Relaxed structures: P63/mmc MoS2(0001) on P63mc CdS(0001)A

7 cells of MoS2(0001) on 4 of CdS(0001)A, with [1-540] along [11-20]; the film is strained by −1.2% and −1.2% in the plane and +1.1% along its normal. The learned potential PET-MAD placed the film on the substrate, for up to three pairs of terminations. DFT then relaxed up to 6 Å on each side of the interface, with the rest of the substrate held and the rest of the film rigid, and the same atoms of each slab alone.

The interface (28 Cd, 28 Mo and 84 S atoms), relaxed in r2SCAN+rVV10:
140
Lattice="8.2985 0 0 -4.1492 7.1867 0 0 0 60.48" pbc="T T F"
Cd -0.046 2.396 6.934
S 4.141 4.8 7.881
S 1.917 1.288 8.233
S 6.326 1.283 8.225
S -0.015 4.651 8.226
Cd 4.116 2.537 8.896
Cd 2.183 5.931 8.898
Cd -2.21 5.95 8.906
Cd -0.032 2.422 9.635
S 4.149 2.393 11.507
S -2.072 5.99 11.512
S 2.071 5.99 11.509
S 0.004 2.391 12.007
Cd 2.075 1.198 12.43
Cd 6.224 1.198 12.43
Cd 0 4.791 12.43
Cd 4.149 4.791 12.43
S 2.075 1.198 14.971
S 6.224 1.198 14.971
S 0 4.791 14.971
S 4.149 4.791 14.971
Cd 0 2.396 15.81
Cd 4.149 2.396 15.81
Cd -2.075 5.989 15.81
Cd 2.075 5.989 15.81
S 0 2.396 18.351
S 4.149 2.396 18.351
S -2.075 5.989 18.351
S 2.075 5.989 18.351
Cd 2.075 1.198 19.191
Cd 6.224 1.198 19.191
Cd 0 4.791 19.191
Cd 4.149 4.791 19.191
S 2.075 1.198 21.732
S 6.224 1.198 21.732
S 0 4.791 21.732
S 4.149 4.791 21.732
Cd 0 2.396 22.571
Cd 4.149 2.396 22.571
Cd -2.075 5.989 22.571
Cd 2.075 5.989 22.571
S -0.013 2.418 25.122
S 4.189 2.407 25.126
S -2.054 5.973 25.114
S 2.097 5.991 25.064
Cd 2.081 1.205 25.864
Cd 6.243 1.144 25.998
Cd 0.059 4.83 25.987
Cd 4.132 4.824 25.983
S 2.091 1.206 28.441
S 6.257 0.999 28.533
S 0.224 4.918 28.512
S 4.002 4.908 28.509
Cd 4.301 2.476 28.648
Cd -0.104 2.495 28.67
Cd -2.037 5.848 28.71
S 8.056 0.349 31.794
S 2.729 1.38 31.816
S 5.677 2.409 31.805
S 0.354 3.419 31.802
S 3.304 4.453 31.809
S -2.024 5.489 31.798
S 0.944 6.515 31.791
Mo 1.534 0.013 33.37
Mo 4.5 1.033 33.377
Mo -0.839 2.06 33.368
Mo 2.129 3.087 33.38
Mo 5.085 4.118 33.371
Mo -0.241 5.142 33.36
Mo 2.717 6.169 33.365
S 8.053 0.349 34.935
S 2.722 1.375 34.946
S 5.685 2.406 34.939
S 0.346 3.431 34.936
S 3.312 4.461 34.943
S -2.018 5.484 34.931
S 0.943 6.504 34.937
S 1.537 0.009 38.055
S 4.5 1.035 38.055
S -0.834 2.062 38.055
S 2.129 3.089 38.055
S 5.093 4.115 38.055
S -0.242 5.142 38.055
S 2.722 6.169 38.055
Mo 8.056 0.351 39.621
Mo 2.722 1.377 39.621
Mo 5.685 2.404 39.621
Mo 0.351 3.431 39.621
Mo 3.314 4.457 39.621
Mo -2.02 5.484 39.621
Mo 0.943 6.511 39.621
S 1.537 0.009 41.187
S 4.5 1.036 41.187
S -0.834 2.062 41.187
S 2.13 3.089 41.187
S 5.093 4.116 41.187
S -0.241 5.142 41.187
S 2.722 6.169 41.187
S 8.053 0.351 44.326
S 2.718 1.377 44.326
S 5.682 2.404 44.326
S 0.347 3.431 44.326
S 3.311 4.457 44.326
S -2.024 5.484 44.326
S 0.94 6.511 44.326
Mo 1.533 0.008 45.891
Mo 4.497 1.035 45.891
Mo -0.838 2.061 45.891
Mo 2.126 3.088 45.891
Mo 5.09 4.115 45.891
Mo -0.245 5.141 45.891
Mo 2.719 6.168 45.891
S 8.054 0.35 47.457
S 2.719 1.377 47.457
S 5.683 2.403 47.457
S 0.348 3.43 47.457
S 3.312 4.457 47.457
S -2.023 5.483 47.457
S 0.941 6.51 47.457
S 1.529 0.008 50.509
S 4.493 1.035 50.509
S -0.842 2.062 50.509
S 2.122 3.088 50.509
S 5.085 4.115 50.509
S -0.249 5.141 50.509
S 2.715 6.168 50.509
Mo 8.049 0.349 52.074
Mo 2.714 1.375 52.074
Mo 5.678 2.402 52.074
Mo 0.343 3.429 52.074
Mo 3.307 4.455 52.074
Mo -2.028 5.482 52.074
Mo 0.936 6.509 52.074
S 1.53 0.008 53.64
S 4.493 1.034 53.64
S -0.841 2.061 53.64
S 2.122 3.088 53.64
S 5.086 4.114 53.64
S -0.249 5.141 53.64
S 2.715 6.168 53.64

The strained slab of P63/mmc MoS2(0001) alone (28 Mo and 56 S atoms), relaxed in r2SCAN+rVV10:
84
Lattice="8.2985 0 0 -4.1492 7.1867 0 0 0 35.84" pbc="T T F"
S 8.07 0.352 7.037
S 2.734 1.379 7.037
S 5.699 2.405 7.037
S 0.364 3.432 7.037
S 3.328 4.459 7.037
S -2.007 5.485 7.037
S 0.956 6.512 7.037
Mo 1.549 0.009 8.602
Mo 4.512 1.036 8.602
Mo -0.822 2.063 8.602
Mo 2.142 3.089 8.602
Mo 5.105 4.115 8.602
Mo -0.23 5.142 8.602
Mo 2.734 6.169 8.602
S 8.069 0.353 10.166
S 2.734 1.38 10.167
S 5.698 2.406 10.166
S 0.363 3.434 10.167
S 3.327 4.46 10.166
S -2.008 5.486 10.166
S 0.955 6.514 10.166
S 1.547 0.009 13.219
S 4.51 1.035 13.219
S -0.824 2.062 13.219
S 2.139 3.089 13.219
S 5.103 4.115 13.219
S -0.232 5.142 13.219
S 2.732 6.169 13.219
Mo 8.066 0.351 14.784
Mo 2.732 1.377 14.784
Mo 5.695 2.404 14.784
Mo 0.361 3.431 14.784
Mo 3.324 4.457 14.784
Mo -2.01 5.484 14.784
Mo 0.953 6.511 14.784
S 1.547 0.009 16.351
S 4.51 1.036 16.351
S -0.824 2.062 16.351
S 2.139 3.089 16.351
S 5.103 4.116 16.351
S -0.232 5.142 16.351
S 2.732 6.169 16.351
S 8.063 0.351 19.49
S 2.728 1.377 19.49
S 5.692 2.404 19.49
S 0.357 3.431 19.49
S 3.321 4.457 19.49
S -2.014 5.484 19.49
S 0.95 6.511 19.49
Mo 1.543 0.008 21.055
Mo 4.507 1.035 21.055
Mo -0.828 2.061 21.055
Mo 2.136 3.088 21.055
Mo 5.1 4.115 21.055
Mo -0.235 5.141 21.055
Mo 2.729 6.168 21.055
S 8.063 0.35 22.621
S 2.729 1.377 22.621
S 5.692 2.403 22.621
S 0.358 3.43 22.621
S 3.321 4.457 22.621
S -2.013 5.483 22.621
S 0.95 6.51 22.621
S 1.539 0.008 25.673
S 4.503 1.035 25.673
S -0.832 2.061 25.673
S 2.132 3.088 25.673
S 5.095 4.115 25.673
S -0.239 5.141 25.673
S 2.724 6.168 25.673
Mo 8.058 0.349 27.238
Mo 2.724 1.375 27.238
Mo 5.687 2.402 27.238
Mo 0.353 3.429 27.238
Mo 3.316 4.455 27.238
Mo -2.018 5.482 27.238
Mo 0.945 6.509 27.238
S 1.54 0.008 28.803
S 4.503 1.034 28.803
S -0.832 2.061 28.803
S 2.132 3.088 28.803
S 5.096 4.114 28.803
S -0.239 5.141 28.803
S 2.725 6.168 28.803

The interface (28 Cd, 28 Mo and 84 S atoms), relaxed in r2SCAN+rVV10:
140
Lattice="8.2985 0 0 -4.1492 7.1867 0 0 0 60.48" pbc="T T F"
S 2.058 1.144 7.231
S -0.062 4.819 7.234
S 4.183 4.824 7.236
Cd 0.375 2.621 8.216
Cd 3.745 2.622 8.212
Cd 2.059 5.546 8.211
Cd -2.087 5.992 8.193
S -0.014 2.397 10.706
S 4.146 2.396 10.704
S 2.067 5.999 10.702
S -2.083 5.993 10.757
Cd 2.066 1.191 11.539
Cd 6.214 1.201 11.538
Cd -0.017 4.802 11.538
Cd 4.15 4.799 11.538
S 2.075 1.198 14.08
S 6.224 1.198 14.08
S 0 4.791 14.08
S 4.149 4.791 14.08
Cd 0 2.396 14.919
Cd 4.149 2.396 14.919
Cd -2.075 5.989 14.919
Cd 2.075 5.989 14.919
S 0 2.396 17.46
S 4.149 2.396 17.46
S -2.075 5.989 17.46
S 2.075 5.989 17.46
Cd 2.075 1.198 18.3
Cd 6.224 1.198 18.3
Cd 0 4.791 18.3
Cd 4.149 4.791 18.3
S 2.075 1.198 20.84
S 6.224 1.198 20.84
S 0 4.791 20.84
S 4.149 4.791 20.84
Cd 0 2.396 21.68
Cd 4.149 2.396 21.68
Cd -2.075 5.989 21.68
Cd 2.075 5.989 21.68
S 0 2.396 24.221
S 4.149 2.396 24.221
S -2.075 5.989 24.221
S 2.075 5.989 24.221
Cd 6.222 1.224 24.963
Cd -0.024 4.78 24.968
Cd 4.17 4.78 24.964
Cd 2.074 1.195 25.346
S 6.254 1.151 27.465
S 0.028 4.738 27.475
S 4.193 4.731 27.473
Cd 2.113 5.936 27.679
S 2.104 1.146 28.056
Cd -0.15 2.443 28.64
Cd 4.373 2.443 28.646
Cd -2.038 5.705 28.653
S 6.269 3.513 30.06
S 5.547 0.694 33.083
S 0.211 1.721 33.083
S 3.183 2.741 33.083
S -2.161 3.776 33.132
S 0.802 4.793 33.083
S 3.775 5.821 33.086
S -1.569 6.844 33.085
Mo 7.325 0.348 34.651
Mo 1.991 1.374 34.652
Mo 4.955 2.401 34.665
Mo -0.382 3.428 34.664
Mo 2.584 4.453 34.651
Mo -2.752 5.482 34.672
Mo 0.212 6.507 34.651
S 5.55 0.685 36.222
S 0.214 1.712 36.221
S 3.173 2.743 36.222
S -2.157 3.768 36.242
S 0.809 4.798 36.221
S 3.762 5.824 36.224
S -1.561 6.854 36.224
S 3.802 0.958 39.416
S 6.766 1.985 39.416
S 1.431 3.011 39.416
S 4.395 4.038 39.416
S -0.94 5.065 39.416
S 2.024 6.091 39.416
S -3.311 7.118 39.416
Mo 7.358 0.274 40.982
Mo 2.023 1.3 40.982
Mo 4.987 2.327 40.982
Mo -0.348 3.354 40.982
Mo 2.616 4.38 40.982
Mo -2.719 5.407 40.982
Mo 0.245 6.434 40.982
S 3.802 0.958 42.548
S 6.766 1.985 42.548
S 1.431 3.012 42.548
S 4.395 4.038 42.548
S -0.94 5.065 42.548
S 2.024 6.092 42.548
S -3.311 7.118 42.548
S 7.354 0.274 45.687
S 2.02 1.3 45.687
S 4.984 2.327 45.687
S -0.351 3.354 45.687
S 2.612 4.38 45.687
S -2.722 5.407 45.687
S 0.241 6.434 45.687
Mo 3.799 0.957 47.252
Mo 6.762 1.984 47.252
Mo 1.428 3.011 47.252
Mo 4.391 4.037 47.252
Mo -0.943 5.064 47.252
Mo 2.02 6.091 47.252
Mo -3.314 7.117 47.252
S 7.355 0.273 48.818
S 2.021 1.299 48.818
S 4.984 2.326 48.818
S -0.35 3.353 48.818
S 2.613 4.379 48.818
S -2.721 5.406 48.818
S 0.242 6.433 48.818
S 3.794 0.958 51.87
S 6.758 1.984 51.87
S 1.423 3.011 51.87
S 4.387 4.038 51.87
S -0.948 5.064 51.87
S 2.016 6.091 51.87
S -3.319 7.118 51.87
Mo 7.35 0.272 53.435
Mo 2.015 1.298 53.435
Mo 4.979 2.325 53.435
Mo -0.356 3.351 53.435
Mo 2.608 4.378 53.435
Mo -2.727 5.405 53.435
Mo 0.237 6.431 53.435
S 3.795 0.957 55.001
S 6.759 1.984 55.001
S 1.424 3.01 55.001
S 4.388 4.037 55.001
S -0.947 5.064 55.001
S 2.017 6.09 55.001
S -3.318 7.117 55.001
